Relaxed structures from a DFT study of Ti on W's site beside a vacancy of Se in free-standing monolayer 2H-WSe2

They can include metastable forms and reference structures, such as a clean host or a free molecule. Learned potentials proposed many of the starting structures, and made any amorphous part.

A slab (Se71TiW35, charge +1, net moment 3 μB), relaxed in HSE06:
107
Lattice="19.7233 0 0 -9.8616 17.0809 0 0 0 19" pbc="T T F"
Se -0.001 1.907 7.848
Se 3.304 1.926 7.822
Se 16.425 1.907 7.823
Se -1.67 4.792 7.777
Se 1.676 4.761 7.807
Se -8.189 16.087 7.82
Se 4.893 16.121 7.85
Se 8.186 16.096 7.84
Se 6.58 1.908 7.882
Se 9.858 1.906 7.893
Se 13.14 1.908 7.878
Se 8.221 4.75 7.896
Se 11.502 4.748 7.896
Se 4.942 4.752 7.884
Se 14.783 4.753 7.876
Se -3.296 7.599 7.877
Se 0.004 7.601 7.867
Se 3.297 7.597 7.874
Se 6.579 7.591 7.892
Se 9.861 7.59 7.902
Se 13.145 7.593 7.89
Se -4.928 10.432 7.891
Se -1.644 10.443 7.877
Se 1.643 10.441 7.878
Se 4.928 10.429 7.89
Se 8.218 10.431 7.894
Se 11.507 10.43 7.891
Se -6.546 13.256 7.862
Se -3.28 13.285 7.883
Se -0.003 13.286 7.883
Se 3.278 13.281 7.884
Se 6.546 13.254 7.858
Se 9.862 13.282 7.889
Se -4.917 16.136 7.872
Se -1.64 16.136 7.882
Se 1.631 16.136 7.883
W -1.633 2.945 9.41
W 1.644 2.885 9.438
Ti -9.82 17.059 9.419
W 3.275 0.039 9.495
W 6.579 0.006 9.54
W 13.148 0.005 9.536
W 4.918 2.848 9.534
W 14.809 2.849 9.524
W -3.271 5.684 9.526
W -0.002 5.654 9.488
W 3.275 5.696 9.532
W -1.645 8.54 9.533
W 1.65 8.538 9.534
W -3.281 11.386 9.548
W 0 11.385 9.544
W 3.282 11.382 9.547
W -8.163 14.21 9.526
W -4.934 14.232 9.537
W -1.643 14.24 9.546
W 1.637 14.237 9.545
W 4.934 14.239 9.534
W 8.163 14.199 9.524
W 6.536 17.076 9.491
W 9.858 0.005 9.551
W 11.507 2.847 9.554
W 8.213 2.852 9.556
W 6.576 5.698 9.556
W 9.862 5.694 9.562
W 13.153 5.698 9.552
W 4.93 8.532 9.552
W 8.214 8.54 9.561
W 11.51 8.54 9.56
W 14.792 8.534 9.551
W -6.574 11.385 9.551
W 6.569 11.387 9.55
W 9.866 11.386 9.551
Se 16.54 1.907 11.127
Se -8.235 16.165 11.141
Se 8.231 16.176 11.116
Se 3.203 1.917 11.161
Se 6.555 1.9 11.207
Se 9.86 1.9 11.217
Se 13.173 1.902 11.2
Se -1.603 4.709 11.174
Se 1.611 4.701 11.163
Se 4.916 4.742 11.199
Se 8.214 4.745 11.223
Se 11.513 4.743 11.219
Se 14.812 4.738 11.196
Se -3.275 7.577 11.199
Se 0.002 7.557 11.17
Se 3.276 7.581 11.205
Se 6.569 7.59 11.223
Se 9.862 7.592 11.223
Se 13.156 7.589 11.222
Se -4.924 10.435 11.211
Se -1.639 10.43 11.207
Se 1.639 10.429 11.206
Se 4.923 10.433 11.212
Se 8.217 10.444 11.216
Se 11.507 10.441 11.22
Se -6.557 13.283 11.216
Se -3.288 13.291 11.206
Se -0.002 13.284 11.208
Se 3.286 13.289 11.201
Se 6.556 13.283 11.216
Se 9.861 13.31 11.18
Se -1.65 16.136 11.211
Se 1.645 16.137 11.206
Se 4.931 16.143 11.193
Se -4.955 16.156 11.178

A slab (Se71TiW35, charge +1, net moment 1 μB), relaxed in HSE06:
107
Lattice="19.7233 0 0 -9.8616 17.0809 0 0 0 19" pbc="T T F"
Se 3.315 1.918 7.829
Se 16.409 1.918 7.829
Se -1.68 4.799 7.809
Se 1.68 4.799 7.809
Se -8.14 16.053 7.761
Se 8.14 16.054 7.761
Se 6.588 1.91 7.884
Se 9.862 1.904 7.901
Se 13.135 1.91 7.884
Se 4.943 4.758 7.896
Se 8.222 4.75 7.908
Se 11.502 4.75 7.908
Se 14.78 4.758 7.896
Se -3.299 7.606 7.893
Se 0 7.603 7.889
Se 3.299 7.606 7.893
Se 6.579 7.592 7.906
Se 9.862 7.585 7.91
Se 13.144 7.592 7.906
Se -4.924 10.427 7.896
Se -1.643 10.442 7.892
Se 1.643 10.442 7.892
Se 4.924 10.427 7.896
Se 8.213 10.418 7.899
Se 11.51 10.418 7.899
Se -6.555 13.245 7.875
Se 6.554 13.245 7.875
Se 9.861 13.243 7.861
Se -3.278 13.277 7.888
Se 0 13.284 7.892
Se 3.277 13.277 7.888
Se -4.893 16.121 7.859
Se -1.634 16.133 7.89
Se 1.634 16.133 7.89
Se 4.893 16.121 7.859
Se 0 1.841 8.099
Ti 9.862 16.785 9.357
W 3.304 0.009 9.48
W 6.577 0.008 9.542
W 13.147 0.008 9.542
W 16.419 0.009 9.48
W 4.926 2.845 9.536
W 14.798 2.845 9.536
W -1.689 2.963 9.45
W 1.689 2.963 9.45
W 0 5.657 9.515
W -4.929 14.232 9.536
W 4.929 14.232 9.536
W 8.215 14.211 9.508
W 11.508 14.211 9.508
W 9.862 0.004 9.558
W 8.217 2.848 9.564
W 11.506 2.848 9.564
W -3.275 5.702 9.551
W 3.275 5.702 9.551
W 6.575 5.699 9.568
W 9.862 5.693 9.575
W 13.148 5.699 9.568
W -1.651 8.544 9.552
W 1.65 8.544 9.552
W 4.932 8.539 9.567
W 8.219 8.534 9.572
W 11.504 8.534 9.572
W 14.791 8.539 9.567
W -6.564 11.371 9.557
W -3.286 11.385 9.558
W 0 11.387 9.557
W 3.286 11.385 9.558
W 6.564 11.371 9.557
W 9.862 11.377 9.551
W -1.642 14.235 9.554
W 1.642 14.235 9.554
Se -8.231 16.165 11.133
Se 8.231 16.166 11.133
Se 3.208 1.904 11.156
Se 6.557 1.898 11.213
Se 9.862 1.897 11.227
Se 13.166 1.898 11.213
Se 16.515 1.904 11.156
Se -1.619 4.732 11.204
Se 1.619 4.732 11.204
Se 4.92 4.737 11.209
Se 8.214 4.742 11.233
Se 11.509 4.742 11.233
Se 14.803 4.737 11.209
Se -3.282 7.59 11.222
Se 0 7.565 11.188
Se 3.282 7.59 11.222
Se 6.572 7.591 11.236
Se 9.862 7.589 11.239
Se 13.151 7.591 11.236
Se -4.925 10.438 11.228
Se -1.642 10.437 11.22
Se 1.641 10.437 11.22
Se 4.925 10.438 11.228
Se 8.217 10.44 11.224
Se 11.506 10.44 11.224
Se -6.581 13.289 11.197
Se -3.293 13.292 11.213
Se 0 13.287 11.218
Se 3.293 13.292 11.213
Se 6.581 13.289 11.197
Se 9.862 13.295 11.186
Se -4.947 16.146 11.181
Se -1.65 16.136 11.214
Se 1.65 16.136 11.214
Se 4.947 16.146 11.181

A slab (Se71TiW35, charge +1, net moment 1 μB), relaxed in HSE06:
107
Lattice="19.7233 0 0 -9.8616 17.0809 0 0 0 19" pbc="T T F"
Se 0 1.909 7.847
Se 3.304 1.926 7.823
Se 16.425 1.908 7.82
Se -1.67 4.794 7.777
Se 1.676 4.76 7.809
Se -8.188 16.085 7.813
Se 4.893 16.119 7.846
Se 8.192 16.096 7.837
Se 6.581 1.908 7.882
Se 9.858 1.905 7.892
Se 13.14 1.907 7.876
Se 8.221 4.749 7.896
Se 11.502 4.748 7.896
Se 4.942 4.752 7.884
Se 14.783 4.754 7.874
Se -3.296 7.6 7.876
Se 0.004 7.601 7.866
Se 3.297 7.597 7.874
Se 6.578 7.59 7.892
Se 9.861 7.59 7.901
Se 13.145 7.592 7.889
Se -4.928 10.432 7.89
Se -1.644 10.442 7.876
Se 1.643 10.441 7.877
Se 4.928 10.428 7.889
Se 8.217 10.429 7.892
Se 11.507 10.428 7.89
Se -6.544 13.254 7.857
Se -3.281 13.285 7.883
Se -0.003 13.286 7.882
Se 3.278 13.28 7.883
Se 6.546 13.253 7.854
Se 9.864 13.279 7.886
Se -4.919 16.138 7.87
Se -1.64 16.136 7.88
Se 1.631 16.135 7.881
W -1.635 2.946 9.41
W 1.645 2.884 9.441
Ti -9.808 17.061 9.408
W 3.275 0.039 9.495
W 6.578 0.006 9.539
W 9.857 0.004 9.549
W 13.149 0.004 9.533
W 4.919 2.848 9.535
W 14.81 2.849 9.522
W -3.272 5.685 9.525
W -0.001 5.655 9.488
W 3.276 5.696 9.532
W -1.645 8.54 9.533
W 1.651 8.538 9.534
W -6.574 11.385 9.549
W -3.281 11.386 9.546
W -0.001 11.384 9.543
W 3.282 11.383 9.546
W 6.57 11.387 9.549
W 9.864 11.384 9.548
W -8.161 14.204 9.522
W -4.937 14.234 9.535
W -1.642 14.24 9.545
W 1.638 14.237 9.544
W 4.936 14.238 9.531
W 8.163 14.198 9.519
W 6.535 17.076 9.487
W 11.508 2.846 9.553
W 8.214 2.852 9.556
W 6.576 5.697 9.556
W 9.861 5.693 9.562
W 13.153 5.697 9.551
W 4.929 8.532 9.552
W 8.214 8.54 9.56
W 11.51 8.538 9.559
W 14.791 8.533 9.551
Se 16.539 1.905 11.126
Se -8.239 16.163 11.139
Se 8.238 16.179 11.107
Se 3.206 1.916 11.161
Se 6.556 1.899 11.207
Se 9.861 1.899 11.216
Se 13.174 1.9 11.199
Se -1.604 4.71 11.174
Se 1.611 4.701 11.164
Se 4.917 4.742 11.2
Se 8.214 4.744 11.223
Se 11.513 4.742 11.218
Se 14.812 4.737 11.195
Se -3.275 7.578 11.198
Se 0.002 7.557 11.17
Se 3.276 7.581 11.206
Se 6.569 7.59 11.222
Se 9.862 7.592 11.223
Se 13.156 7.588 11.221
Se -4.924 10.435 11.21
Se -1.64 10.43 11.206
Se 1.639 10.43 11.205
Se 4.924 10.434 11.211
Se 8.217 10.443 11.216
Se 11.507 10.44 11.217
Se -6.558 13.283 11.216
Se -3.289 13.292 11.203
Se -0.002 13.284 11.207
Se 3.288 13.29 11.199
Se 6.559 13.285 11.215
Se 9.864 13.311 11.176
Se -1.65 16.136 11.21
Se 1.646 16.137 11.204
Se 4.934 16.142 11.19
Se -4.956 16.155 11.178

A slab (Se71TiW35, net moment 2 μB), relaxed in HSE06:
107
Lattice="19.7233 0 0 -9.8616 17.0809 0 0 0 19" pbc="T T F"
Se 0 1.87 7.821
Se 3.283 1.916 7.826
Se 16.441 1.915 7.827
Se -1.666 4.783 7.781
Se 1.666 4.781 7.782
Se -8.178 16.086 7.777
Se -4.903 16.124 7.845
Se 4.902 16.123 7.844
Se 8.177 16.086 7.779
Se 6.577 1.908 7.873
Se 9.862 1.906 7.892
Se 13.147 1.908 7.873
Se 8.219 4.748 7.898
Se 11.504 4.748 7.898
Se 4.938 4.751 7.875
Se 14.785 4.75 7.875
Se -3.297 7.599 7.873
Se 0 7.616 7.851
Se 3.296 7.599 7.872
Se 6.578 7.591 7.892
Se 9.862 7.586 7.899
Se 13.146 7.591 7.892
Se -4.929 10.432 7.883
Se -1.646 10.448 7.873
Se 1.645 10.448 7.873
Se 4.928 10.432 7.882
Se 8.215 10.425 7.89
Se 11.508 10.425 7.89
Se -6.567 13.264 7.868
Se -3.283 13.283 7.875
Se 0 13.289 7.877
Se 3.282 13.283 7.875
Se 6.566 13.263 7.868
Se 9.862 13.257 7.852
Se -1.638 16.137 7.879
Se 1.637 16.137 7.88
W -1.579 2.925 9.404
W 1.581 2.921 9.405
Ti 9.864 16.975 9.37
W 3.295 0.001 9.471
W 6.569 0.007 9.529
W 9.861 0.005 9.546
W 13.154 0.007 9.53
W 4.911 2.848 9.518
W 14.813 2.848 9.519
W -3.267 5.686 9.522
W 0 5.675 9.472
W 3.267 5.686 9.521
W -4.928 8.538 9.548
W -1.646 8.544 9.525
W 1.646 8.543 9.525
W 4.928 8.537 9.548
W -6.567 11.38 9.544
W -3.287 11.388 9.541
W 0 11.389 9.537
W 3.287 11.387 9.541
W 6.567 11.38 9.544
W 9.862 11.386 9.542
W -4.932 14.241 9.525
W -1.644 14.236 9.539
W 1.643 14.236 9.539
W 4.931 14.24 9.525
W 8.23 14.224 9.504
W 11.493 14.225 9.503
W 6.564 17.079 9.472
W 8.21 2.846 9.552
W 11.513 2.845 9.552
W 6.567 5.695 9.552
W 9.862 5.692 9.562
W 13.157 5.695 9.552
W 8.218 8.535 9.558
W 11.506 8.535 9.558
Se 3.158 1.911 11.114
Se 16.566 1.911 11.113
Se -8.246 16.189 11.118
Se 8.245 16.188 11.117
Se 6.54 1.898 11.197
Se 9.861 1.898 11.212
Se 13.183 1.898 11.198
Se -1.586 4.705 11.158
Se 1.587 4.704 11.157
Se 4.904 4.733 11.191
Se 8.208 4.741 11.217
Se 11.515 4.741 11.217
Se 14.82 4.733 11.192
Se -3.271 7.577 11.193
Se 0 7.564 11.162
Se 3.271 7.576 11.193
Se 6.566 7.589 11.217
Se 9.862 7.59 11.223
Se 13.157 7.589 11.217
Se -4.925 10.439 11.209
Se -1.641 10.434 11.197
Se 1.641 10.434 11.197
Se 4.924 10.438 11.209
Se 8.216 10.443 11.209
Se 11.507 10.444 11.209
Se -6.587 13.301 11.183
Se -3.295 13.293 11.196
Se 0 13.287 11.201
Se 3.294 13.292 11.197
Se 6.586 13.3 11.183
Se 9.862 13.301 11.185
Se -1.653 16.137 11.199
Se 1.652 16.137 11.199
Se 4.952 16.149 11.175
Se -4.954 16.15 11.173

A slab (Se71TiW35), relaxed in HSE06:
107
Lattice="19.7233 0 0 -9.8616 17.0809 0 0 0 19" pbc="T T F"
Se 3.331 1.919 7.811
Se 16.392 1.919 7.811
Se -1.685 4.787 7.814
Se 1.685 4.787 7.814
Se -8.15 16.05 7.767
Se 8.15 16.05 7.767
Se 6.59 1.909 7.882
Se 9.862 1.905 7.9
Se 13.133 1.909 7.882
Se 4.945 4.76 7.895
Se 8.223 4.752 7.905
Se 11.5 4.752 7.905
Se 14.778 4.76 7.895
Se -3.298 7.606 7.888
Se 0 7.594 7.887
Se 3.298 7.606 7.888
Se 6.579 7.595 7.905
Se 9.862 7.591 7.912
Se 13.144 7.595 7.905
Se -4.925 10.428 7.898
Se -1.642 10.438 7.889
Se 1.642 10.438 7.889
Se 4.925 10.428 7.898
Se 8.216 10.426 7.899
Se 11.507 10.426 7.899
Se -6.549 13.244 7.866
Se 6.549 13.244 7.866
Se -3.277 13.276 7.884
Se 0 13.282 7.891
Se 3.277 13.276 7.884
Se 9.862 13.261 7.881
Se -4.904 16.124 7.866
Se -1.635 16.132 7.884
Se 1.634 16.132 7.884
Se 4.904 16.124 7.866
Se 0 1.83 8.152
W 1.718 2.93 9.445
W 18.005 2.931 9.445
Ti 9.862 16.798 9.377
W 3.29 0.036 9.475
W 6.583 0.005 9.537
W 13.141 0.005 9.537
W 16.433 0.036 9.475
W 4.927 2.844 9.533
W 14.796 2.844 9.533
W -3.278 5.709 9.547
W 0 5.654 9.513
W 3.278 5.709 9.547
W -1.65 8.539 9.548
W 1.65 8.539 9.548
W -8.181 14.215 9.512
W -4.931 14.222 9.533
W -1.643 14.236 9.549
W 1.643 14.236 9.549
W 4.931 14.222 9.533
W 8.181 14.215 9.512
W 9.862 -0.001 9.553
W 8.216 2.852 9.56
W 11.507 2.852 9.56
W 6.579 5.7 9.565
W 9.862 5.694 9.572
W 13.144 5.7 9.565
W -4.93 8.537 9.564
W 4.929 8.537 9.564
W 8.216 8.54 9.571
W 11.507 8.54 9.571
W -6.566 11.378 9.556
W -3.281 11.385 9.555
W 0 11.383 9.552
W 3.281 11.385 9.555
W 6.566 11.377 9.556
W 9.862 11.379 9.552
Se -8.226 16.159 11.139
Se 8.226 16.159 11.139
Se 3.228 1.9 11.166
Se 6.56 1.896 11.207
Se 9.862 1.896 11.219
Se 13.163 1.896 11.207
Se 16.495 1.9 11.166
Se -1.625 4.719 11.189
Se 1.624 4.719 11.189
Se 4.921 4.739 11.204
Se 8.215 4.743 11.23
Se 11.508 4.743 11.23
Se 14.802 4.739 11.204
Se -3.28 7.59 11.221
Se 0 7.559 11.184
Se 3.28 7.59 11.221
Se 6.571 7.593 11.232
Se 9.862 7.593 11.233
Se 13.152 7.593 11.232
Se -4.924 10.439 11.221
Se -1.64 10.433 11.216
Se 1.639 10.433 11.216
Se 4.924 10.439 11.221
Se 8.218 10.446 11.224
Se 11.505 10.446 11.224
Se -6.57 13.286 11.205
Se -3.29 13.291 11.208
Se 0 13.286 11.211
Se 3.29 13.291 11.208
Se 6.57 13.286 11.205
Se 9.862 13.31 11.173
Se -4.957 16.149 11.165
Se -1.65 16.134 11.21
Se 1.65 16.134 11.21
Se 4.956 16.149 11.165

A slab (Se71TiW35), relaxed in HSE06:
107
Lattice="19.7233 0 0 -9.8616 17.0809 0 0 0 19" pbc="T T F"
Se 3.296 1.912 7.834
Se 16.422 1.923 7.829
Se -1.669 4.762 7.816
Se 1.671 4.793 7.798
Se -8.182 16.09 7.808
Se 8.17 16.074 7.767
Se 0.008 1.869 7.911
Se 6.582 1.908 7.883
Se 9.864 1.905 7.903
Se 13.144 1.908 7.889
Se 8.221 4.749 7.907
Se 11.505 4.749 7.906
Se 4.94 4.753 7.888
Se 14.785 4.753 7.893
Se -3.295 7.598 7.886
Se -0.002 7.605 7.876
Se 3.297 7.602 7.888
Se 6.578 7.593 7.902
Se 9.863 7.589 7.909
Se 13.147 7.592 7.905
Se -4.928 10.432 7.896
Se -1.645 10.444 7.889
Se 1.644 10.444 7.888
Se 4.927 10.433 7.896
Se 8.216 10.426 7.899
Se 11.509 10.428 7.9
Se -6.567 13.264 7.88
Se -3.282 13.28 7.888
Se 0.001 13.287 7.892
Se 3.282 13.284 7.888
Se 6.561 13.26 7.876
Se 9.858 13.261 7.868
Se -4.898 16.121 7.855
Se -1.634 16.135 7.891
Se 1.641 16.135 7.89
Se 4.917 16.134 7.872
W -1.639 2.889 9.444
W 1.633 2.946 9.426
Ti 9.785 16.932 9.387
W 6.572 0.007 9.541
W 13.149 0.006 9.544
W 16.451 0.031 9.491
W 4.918 2.847 9.53
W 14.808 2.846 9.538
W -3.271 5.694 9.541
W 0.002 5.663 9.5
W 3.271 5.692 9.539
W -1.649 8.54 9.544
W 1.645 8.542 9.543
W -4.931 14.24 9.538
W 4.935 14.235 9.538
W 8.215 14.22 9.517
W 11.498 14.227 9.517
W -6.553 17.076 9.486
W 9.865 0.003 9.557
W 8.213 2.847 9.562
W 11.511 2.851 9.564
W 6.57 5.698 9.562
W 9.864 5.693 9.572
W 13.151 5.696 9.565
W -4.927 8.538 9.562
W 4.931 8.539 9.561
W 8.218 8.537 9.568
W 11.506 8.539 9.569
W -6.567 11.382 9.556
W -3.287 11.386 9.555
W 0.001 11.387 9.552
W 3.284 11.388 9.554
W 6.568 11.38 9.555
W 9.861 11.385 9.552
W -1.643 14.235 9.552
W 1.644 14.238 9.552
Se 3.182 1.908 11.133
Se -8.249 16.194 11.122
Se 6.549 1.899 11.209
Se 9.862 1.898 11.222
Se 13.172 1.898 11.212
Se 16.524 1.906 11.158
Se -1.605 4.699 11.174
Se 1.605 4.718 11.185
Se 4.912 4.735 11.203
Se 8.211 4.743 11.226
Se 11.512 4.743 11.23
Se 14.812 4.738 11.206
Se -3.275 7.581 11.213
Se -0.002 7.562 11.181
Se 3.277 7.583 11.21
Se 6.569 7.591 11.229
Se 9.863 7.592 11.233
Se 13.155 7.592 11.228
Se -4.926 10.439 11.222
Se -1.641 10.434 11.212
Se 1.641 10.434 11.213
Se 4.926 10.44 11.22
Se 8.217 10.443 11.221
Se 11.506 10.446 11.221
Se -6.586 13.3 11.198
Se -3.294 13.292 11.21
Se 0.001 13.287 11.214
Se 3.295 13.294 11.209
Se 6.581 13.295 11.2
Se 9.856 13.302 11.193
Se -4.945 16.146 11.189
Se -1.65 16.137 11.21
Se 1.653 16.136 11.214
Se 4.964 16.154 11.178
Se 8.24 16.164 11.158

A slab (Se71TiW35, charge -1, net moment 1 μB), relaxed in r2SCAN+rVV10:
107
Lattice="19.7951 0 0 -9.8975 17.143 0 0 0 19" pbc="T T F"
Se -0.001 1.882 7.818
Se 3.303 1.924 7.803
Se 16.491 1.924 7.805
Se -1.672 4.78 7.791
Se 1.672 4.781 7.789
Se 0 7.631 7.848
Se -8.225 16.148 7.784
Se 8.223 16.148 7.785
Se -4.935 16.187 7.846
Se 4.934 16.186 7.847
Se 6.599 1.913 7.865
Se 9.897 1.911 7.883
Se 13.196 1.913 7.867
Se 4.954 4.769 7.868
Se 8.249 4.766 7.886
Se 11.546 4.765 7.886
Se 14.84 4.768 7.869
Se -3.306 7.623 7.864
Se 3.305 7.624 7.864
Se 6.6 7.621 7.883
Se 9.897 7.618 7.891
Se 13.195 7.62 7.884
Se -4.946 10.471 7.877
Se -1.65 10.48 7.866
Se 1.65 10.48 7.866
Se 4.946 10.471 7.877
Se 8.246 10.471 7.882
Se 11.548 10.47 7.882
Se -6.588 13.313 7.855
Se -3.295 13.331 7.867
Se 0 13.335 7.87
Se 3.295 13.331 7.868
Se 6.587 13.314 7.856
Se 9.897 13.322 7.863
Se -1.645 16.193 7.868
Se 1.645 16.193 7.869
W -1.609 2.889 9.408
W 1.609 2.889 9.406
Ti 9.897 17.08 9.388
W 3.291 0.027 9.467
W 6.595 0.003 9.523
W 9.897 0 9.538
W 13.199 0.003 9.524
W 16.503 0.027 9.468
W 4.926 2.857 9.514
W 8.239 2.858 9.544
W 11.555 2.858 9.545
W 14.869 2.857 9.515
W -3.282 5.71 9.519
W 0 5.689 9.476
W 3.281 5.71 9.518
W 6.593 5.716 9.544
W 13.201 5.716 9.545
W -4.943 8.567 9.543
W -1.65 8.569 9.523
W 1.65 8.569 9.523
W 4.942 8.567 9.542
W -6.591 11.427 9.54
W -3.295 11.428 9.536
W 0 11.427 9.532
W 3.295 11.428 9.536
W 6.591 11.427 9.54
W 9.897 11.43 9.539
W -8.233 14.28 9.505
W -4.952 14.285 9.521
W -1.65 14.288 9.533
W 1.649 14.288 9.533
W 4.952 14.285 9.522
W 8.232 14.28 9.506
W 9.897 5.713 9.553
W 8.245 8.571 9.551
W 11.55 8.572 9.552
Se 3.186 1.915 11.129
Se 16.608 1.915 11.13
Se -1.601 4.704 11.149
Se 1.601 4.705 11.148
Se -8.279 16.245 11.123
Se 8.278 16.245 11.124
Se 6.566 1.904 11.192
Se 9.897 1.904 11.205
Se 13.228 1.904 11.193
Se 4.924 4.751 11.188
Se 8.239 4.759 11.212
Se 11.555 4.759 11.213
Se 14.87 4.752 11.19
Se -3.283 7.603 11.195
Se 0 7.585 11.165
Se 3.283 7.603 11.194
Se 6.589 7.618 11.212
Se 9.897 7.62 11.216
Se 13.205 7.618 11.212
Se -4.942 10.477 11.204
Se -1.646 10.469 11.195
Se 1.645 10.469 11.195
Se 4.941 10.476 11.204
Se 8.246 10.485 11.208
Se 11.549 10.486 11.208
Se -6.602 13.347 11.192
Se -3.305 13.341 11.194
Se -0.001 13.334 11.196
Se 3.304 13.341 11.195
Se 6.602 13.347 11.193
Se 9.898 13.361 11.177
Se -4.982 16.212 11.162
Se -1.66 16.194 11.196
Se 1.658 16.194 11.197
Se 4.981 16.212 11.164

A slab (Se71TiW35, charge -1, net moment 3 μB), relaxed in r2SCAN+rVV10:
107
Lattice="19.7951 0 0 -9.8975 17.143 0 0 0 19" pbc="T T F"
Se 3.353 1.902 7.796
Se 16.448 1.884 7.797
Se -1.67 4.845 7.766
Se 1.666 4.788 7.809
Se -8.226 16.159 7.806
Se 8.232 16.171 7.845
Se -0.007 1.919 7.896
Se 6.616 1.906 7.881
Se 9.895 1.904 7.894
Se 13.176 1.904 7.874
Se 4.956 4.767 7.885
Se 8.25 4.765 7.898
Se 11.539 4.765 7.896
Se 14.832 4.771 7.87
Se -3.312 7.642 7.878
Se 0.004 7.631 7.878
Se 3.306 7.629 7.88
Se 6.599 7.623 7.903
Se 9.894 7.623 7.907
Se 13.189 7.627 7.896
Se -4.95 10.481 7.897
Se -1.65 10.482 7.89
Se 1.65 10.479 7.893
Se 4.947 10.474 7.902
Se 8.245 10.476 7.907
Se 11.545 10.477 7.905
Se -6.595 13.323 7.888
Se -3.295 13.329 7.892
Se 0 13.329 7.895
Se 3.293 13.323 7.894
Se 6.596 13.321 7.892
Se 9.9 13.326 7.887
Se -4.93 16.182 7.871
Se -1.643 16.185 7.887
Se 1.64 16.184 7.89
Se 4.915 16.167 7.862
W 1.732 2.853 9.427
W 18.062 2.954 9.385
Ti -9.817 17.099 9.443
W 3.303 0.026 9.499
W 6.606 0 9.544
W 13.192 0.001 9.542
W 4.943 2.84 9.53
W 14.851 2.846 9.515
W -3.289 5.718 9.516
W -0.009 5.685 9.496
W 3.283 5.717 9.528
W -1.652 8.573 9.544
W 1.655 8.57 9.548
W -8.249 14.285 9.54
W -4.947 14.285 9.547
W 8.253 14.286 9.541
W 6.568 17.128 9.5
W 8.248 2.858 9.559
W 11.547 2.855 9.555
W 6.599 5.714 9.559
W 9.895 5.714 9.566
W 13.196 5.717 9.551
W -4.951 8.574 9.558
W 4.942 8.568 9.564
W 8.246 8.573 9.572
W 11.546 8.572 9.569
W -6.594 11.43 9.564
W -3.296 11.428 9.56
W -0.001 11.425 9.56
W 3.296 11.425 9.564
W 6.59 11.427 9.567
W 9.896 11.435 9.566
W -1.648 14.285 9.557
W 1.648 14.282 9.559
W 4.942 14.285 9.55
W -0.002 17.14 9.557
Se 16.575 1.905 11.138
Se 8.275 16.258 11.147
Se 3.245 1.896 11.181
Se 6.584 1.903 11.21
Se 9.898 1.902 11.222
Se 13.218 1.907 11.204
Se -1.63 4.715 11.165
Se 1.621 4.685 11.154
Se 4.927 4.749 11.195
Se 8.242 4.758 11.228
Se 11.554 4.759 11.221
Se 14.866 4.75 11.186
Se -3.292 7.603 11.205
Se 0 7.582 11.184
Se 3.285 7.598 11.217
Se 6.591 7.613 11.23
Se 9.897 7.618 11.234
Se 13.201 7.614 11.225
Se -4.945 10.477 11.227
Se -1.648 10.466 11.222
Se 1.645 10.465 11.224
Se 4.943 10.473 11.232
Se 8.246 10.483 11.233
Se 11.548 10.482 11.23
Se -6.603 13.349 11.215
Se -3.303 13.338 11.22
Se -0.001 13.331 11.224
Se 3.3 13.334 11.224
Se 6.604 13.349 11.218
Se 9.902 13.355 11.216
Se -8.258 16.247 11.183
Se -4.967 16.208 11.189
Se -1.655 16.191 11.22
Se 1.653 16.193 11.217
Se 4.951 16.198 11.201

A slab (Se71TiW35, charge -1, net moment 1 μB), relaxed in HSE06:
107
Lattice="19.7233 0 0 -9.8616 17.0809 0 0 0 19" pbc="T T F"
Se -0.001 1.866 7.83
Se 3.296 1.92 7.81
Se 16.427 1.921 7.807
Se -1.667 4.759 7.796
Se 1.668 4.758 7.797
Se -8.194 16.091 7.785
Se 8.194 16.09 7.784
Se 6.577 1.906 7.874
Se 9.861 1.905 7.89
Se 13.146 1.907 7.872
Se 8.219 4.749 7.893
Se 11.503 4.749 7.892
Se 4.938 4.752 7.875
Se 14.785 4.753 7.873
Se -3.293 7.596 7.869
Se 0 7.601 7.854
Se 3.293 7.595 7.87
Se 6.576 7.593 7.89
Se 9.861 7.591 7.897
Se 13.146 7.594 7.889
Se -4.928 10.433 7.882
Se -1.644 10.442 7.872
Se 1.644 10.442 7.872
Se 4.928 10.433 7.882
Se 8.216 10.432 7.887
Se 11.507 10.433 7.886
Se -6.563 13.266 7.859
Se -3.283 13.283 7.873
Se 0 13.287 7.876
Se 3.283 13.283 7.872
Se 6.563 13.266 7.859
Se 9.861 13.274 7.866
Se -4.919 16.13 7.853
Se -1.639 16.135 7.874
Se 1.639 16.135 7.874
Se 4.918 16.129 7.851
W -1.613 2.875 9.41
W 1.614 2.873 9.412
Ti 9.861 17.001 9.387
W 3.279 0.032 9.472
W 6.572 0.003 9.527
W 9.862 0 9.541
W 13.151 0.003 9.526
W 16.443 0.033 9.469
W 4.911 2.848 9.519
W 8.211 2.849 9.548
W 11.512 2.849 9.547
W 14.812 2.849 9.517
W -3.271 5.69 9.52
W 0 5.665 9.478
W 3.271 5.689 9.521
W 6.57 5.696 9.548
W 13.153 5.696 9.547
W -4.925 8.537 9.544
W -1.644 8.537 9.524
W 1.644 8.537 9.525
W 4.925 8.537 9.545
W -6.568 11.387 9.541
W -3.283 11.387 9.538
W 0 11.386 9.534
W 3.283 11.387 9.538
W 6.567 11.387 9.541
W 9.861 11.388 9.539
W -8.203 14.229 9.505
W -4.935 14.233 9.523
W -1.644 14.237 9.535
W 1.644 14.237 9.535
W 4.934 14.233 9.522
W 8.202 14.229 9.505
W 9.861 5.694 9.557
W 8.215 8.541 9.554
W 11.508 8.541 9.554
Se 3.186 1.907 11.134
Se 16.537 1.908 11.131
Se -1.599 4.687 11.146
Se 1.598 4.688 11.146
Se -8.252 16.184 11.122
Se 8.25 16.185 11.121
Se 6.545 1.896 11.192
Se 9.862 1.897 11.204
Se 13.179 1.897 11.191
Se 4.908 4.736 11.189
Se 8.21 4.742 11.213
Se 11.513 4.743 11.212
Se 14.815 4.737 11.188
Se -3.271 7.576 11.193
Se 0 7.556 11.163
Se 3.271 7.576 11.193
Se 6.566 7.592 11.212
Se 9.862 7.594 11.216
Se 13.157 7.592 11.211
Se -4.924 10.439 11.202
Se -1.64 10.431 11.194
Se 1.64 10.431 11.194
Se 4.924 10.44 11.202
Se 8.217 10.449 11.206
Se 11.507 10.449 11.206
Se -6.58 13.3 11.189
Se -3.294 13.293 11.192
Se 0 13.286 11.195
Se 3.294 13.293 11.192
Se 6.579 13.3 11.189
Se 9.861 13.313 11.171
Se -1.653 16.135 11.196
Se 1.653 16.136 11.196
Se -4.965 16.153 11.161
Se 4.966 16.154 11.16
